Relaxed structures from a DFT study of the aqueous cleavage of the Ge-O bond of GeH(GeH3)2-OH (a cluster model of germanium) by HF2⁻; 3 further explicit waters

They can include metastable forms and fragments. Learned potentials proposed many of the starting structures.

The reactants' complex (2 F, 3 Ge, 15 H and 4 O atoms, charge -1, singlet), relaxed in B3LYP-D4 in a continuum of water:
24
pbc="F F F"
Ge -2.656 -1.536 -0.158
Ge -0.485 -1.443 -1.273
Ge 0.965 -3.349 -0.799
O 0.354 0.068 -0.635
F 1.033 2.647 2.531
F 0.998 3.743 0.523
O 0.513 0.051 2.088
O -1.136 2.434 -0.653
O 2.329 1.963 -1.123
H -2.436 -1.534 1.369
H -3.519 -0.314 -0.531
H -3.417 -2.82 -0.544
H -0.594 -1.14 -2.782
H 0.353 -4.643 -1.374
H 1.12 -3.514 0.726
H 2.363 -3.142 -1.418
H 1.02 3.19 1.567
H -0.384 -0.137 2.404
H 0.431 0.031 0.353
H 0.67 1 2.306
H -0.689 1.56 -0.709
H -0.447 3.005 -0.255
H 1.929 2.661 -0.565
H 1.686 1.223 -1.049

The products' complex (2 F, 3 Ge, 15 H and 4 O atoms, charge -1, singlet), relaxed in B3LYP-D4 in a continuum of water:
24
pbc="F F F"
Ge 2.155 2.362 -0.27
Ge 0.309 0.896 0.339
Ge 0.736 -1.468 0.75
O -2.085 0.372 3.064
F 0.349 1.335 2.256
F 0.1 0.431 -1.735
O 2.308 -0.688 -2.684
O -2.884 -1.273 0.906
O -2.31 -0.639 -1.723
H 2.592 3.243 0.919
H 1.762 3.282 -1.445
H 3.37 1.519 -0.713
H -1.127 1.429 0.222
H 0.236 -1.884 2.149
H 2.258 -1.726 0.698
H 0.065 -2.37 -0.305
H -1.202 0.736 2.838
H -2.335 -0.167 2.282
H 3.011 -0.238 -2.193
H 1.477 -0.276 -2.341
H -2.648 -1.047 -0.027
H -2.445 -2.121 1.07
H -1.394 -0.266 -1.791
H -2.299 -1.441 -2.266

An intermediate (2 F, 3 Ge, 15 H and 4 O atoms, charge -1, singlet), relaxed in B3LYP-D4 in a continuum of water:
24
pbc="F F F"
Ge 2.256 0.935 1.707
Ge 0.778 1.282 -0.194
Ge -1.599 0.772 -0.017
O 0.619 3.275 -0.013
F 1.091 -0.851 -0.547
F -0.655 4.347 -1.697
O -0.307 -2.052 -2.49
O 0.139 -2.619 1.125
O -1.956 -3.307 -0.519
H 2.465 2.24 2.506
H 3.635 0.428 1.234
H 1.655 -0.123 2.654
H 1.385 1.451 -1.595
H -1.84 -0.373 0.987
H -2.184 0.346 -1.38
H -2.376 2.014 0.473
H -0.089 3.862 -0.925
H 0.262 3.525 0.853
H -0.962 -2.517 -1.928
H 0.243 -1.568 -1.831
H 0.557 -1.944 0.525
H 0.802 -3.318 1.224
H -2.678 -2.702 -0.288
H -1.243 -3.104 0.137

An intermediate (2 F, 3 Ge, 15 H and 4 O atoms, charge -1, singlet), relaxed in B3LYP-D4 in a continuum of water:
24
pbc="F F F"
Ge -0.85 -1.845 -2.822
Ge 0.922 -0.693 -1.614
Ge 0.584 1.629 -0.949
O -0.53 -1.302 0.286
F 2.109 -0.387 -3.052
F 0.662 -0.815 2.528
O -1.058 1.048 2.999
O 2.996 0.149 1.922
O -2.589 0.538 0.78
H -0.887 -3.342 -2.45
H -0.639 -1.721 -4.346
H -2.212 -1.219 -2.462
H 1.893 -1.544 -0.777
H 1.566 2.538 -1.719
H 0.803 1.832 0.562
H -0.853 2.069 -1.296
H -0.039 -1.151 1.145
H -0.355 0.349 2.852
H -1.312 -0.708 0.354
H -0.592 1.894 2.927
H 2.096 -0.215 2.151
H 2.817 0.828 1.255
H -2.45 1.254 0.141
H -2.081 0.816 1.585
